Relaxed surfaces of Ti2NbZn (P4/mmm)

Miller indices refer to the conventional cell with roughly a = 3.2 Å, c = 6.5 Å. A slab's termination, or an adsorbate's site, needn't be the most stable one. Unless it was free, the lattice is the bulk crystal's, which may come from another functional.

A (001) slab (4 Nb, 8 Ti and 4 Zn atoms), relaxed in r2SCAN with the first 8 atoms held:
16
Lattice="4.6744 0 0 0 4.6744 0 0 0 25.5407" pbc="T T F"
Nb 2.337 0 10.463
Nb 0 2.337 10.463
Ti 0 0 12.005
Ti 2.337 2.337 12.005
Zn 2.337 0 13.536
Zn 0 2.337 13.536
Ti 0 0 15.066
Ti 2.337 2.337 15.066
Zn 2.337 0 7.494
Zn 0 2.337 7.494
Ti 0 0 8.925
Ti 2.337 2.337 8.925
Nb 2.337 0 16.618
Nb 0 2.337 16.618
Ti 0 0 18.106
Ti 2.337 2.337 18.106

A (001) slab (8 Nb, 16 Ti and 8 Zn atoms), relaxed in r2SCAN:
32
Lattice="4.6744 0 0 0 9.3488 0 0 0 27.0714" pbc="T T F"
Zn 2.337 0.31 7.587
Zn 0 2.027 7.587
Ti 2.337 2.534 8.932
Ti 0 4.717 8.942
Ti 2.337 6.969 8.943
Ti 0 9.152 8.932
Nb 0 2.374 10.416
Nb 2.337 9.312 10.417
Nb 2.337 4.719 10.504
Nb 0 6.967 10.504
Ti 0 0.01 11.987
Ti 2.337 2.327 11.987
Ti 0 4.651 12.032
Ti 2.337 7.035 12.032
Zn 2.337 0.021 13.536
Zn 0 2.316 13.536
Zn 2.337 4.665 13.536
Zn 0 7.021 13.536
Ti 0 4.651 15.039
Ti 2.337 7.035 15.039
Ti 0 0.01 15.085
Ti 2.337 2.327 15.085
Nb 2.337 4.719 16.567
Nb 0 6.967 16.567
Nb 0 2.374 16.655
Nb 2.337 9.312 16.655
Ti 2.337 2.534 18.139
Ti 0 4.717 18.129
Ti 2.337 6.969 18.129
Ti 0 9.152 18.139
Zn 2.337 0.31 19.484
Zn 0 2.027 19.484

A (103) slab (24 Nb, 48 Ti and 24 Zn atoms), relaxed in r2SCAN:
96
Lattice="6.6106 0 0 0 23.3319 0 0 0 25.2275" pbc="T T F"
Zn 1.653 0.166 7.614
Zn 4.958 0.166 7.614
Ti 0 2.507 7.907
Ti 3.305 2.507 7.907
Ti 0 14.151 7.991
Ti 3.305 14.151 7.991
Nb 1.653 4.695 8.335
Nb 4.958 4.695 8.335
Nb 1.653 16.317 8.391
Nb 4.958 16.317 8.391
Ti 0 6.771 8.81
Ti 3.305 6.771 8.81
Ti 0 18.445 8.83
Ti 3.305 18.445 8.83
Zn 1.653 20.738 9.14
Zn 4.958 20.738 9.14
Zn 1.653 9.009 9.26
Zn 4.958 9.009 9.26
Ti 0 11.277 9.5
Ti 3.305 11.277 9.5
Ti 0 22.851 9.604
Ti 3.305 22.851 9.604
Nb 1.653 1.874 9.954
Nb 4.958 1.874 9.954
Nb 1.653 13.533 10.007
Nb 4.958 13.533 10.007
Ti 0 4.071 10.456
Ti 3.305 4.071 10.456
Ti 0 15.736 10.512
Ti 3.305 15.736 10.512
Zn 1.653 6.224 10.918
Zn 4.958 6.224 10.918
Zn 1.653 17.88 10.958
Zn 4.958 17.88 10.958
Ti 0 20.076 11.3
Ti 3.305 20.076 11.3
Ti 0 8.4 11.351
Ti 3.305 8.4 11.351
Nb 1.653 10.682 11.665
Nb 4.958 10.682 11.665
Nb 1.653 22.345 11.732
Nb 4.958 22.345 11.732
Ti 0 1.26 12.116
Ti 3.305 1.26 12.116
Ti 0 12.889 12.153
Ti 3.305 12.889 12.153
Zn 1.653 3.466 12.585
Zn 4.958 3.466 12.585
Zn 1.653 15.103 12.643
Zn 4.958 15.103 12.643
Ti 0 5.68 13.074
Ti 3.305 5.68 13.074
Ti 0 17.309 13.111
Ti 3.305 17.309 13.111
Nb 1.653 19.556 13.495
Nb 4.958 19.556 13.495
Nb 1.653 7.887 13.563
Nb 4.958 7.887 13.563
Ti 0 10.17 13.877
Ti 3.305 10.17 13.877
Ti 0 21.825 13.928
Ti 3.305 21.825 13.928
Zn 1.653 0.69 14.27
Zn 4.958 0.69 14.27
Zn 1.653 12.346 14.309
Zn 4.958 12.346 14.309
Ti 0 2.833 14.715
Ti 3.305 2.833 14.715
Ti 0 14.498 14.772
Ti 3.305 14.498 14.772
Nb 1.653 5.036 15.221
Nb 4.958 5.036 15.221
Nb 1.653 16.696 15.274
Nb 4.958 16.696 15.274
Ti 0 19.05 15.624
Ti 3.305 19.05 15.624
Ti 0 7.292 15.727
Ti 3.305 7.292 15.727
Zn 1.653 9.56 15.967
Zn 4.958 9.56 15.967
Zn 1.653 21.164 16.087
Zn 4.958 21.164 16.087
Ti 0 0.124 16.398
Ti 3.305 0.124 16.398
Ti 0 11.798 16.417
Ti 3.305 11.798 16.417
Nb 1.653 2.253 16.836
Nb 4.958 2.253 16.836
Nb 1.653 13.875 16.892
Nb 4.958 13.875 16.892
Ti 0 4.418 17.237
Ti 3.305 4.418 17.237
Ti 0 16.063 17.32
Ti 3.305 16.063 17.32
Zn 1.653 18.403 17.614
Zn 4.958 18.403 17.614
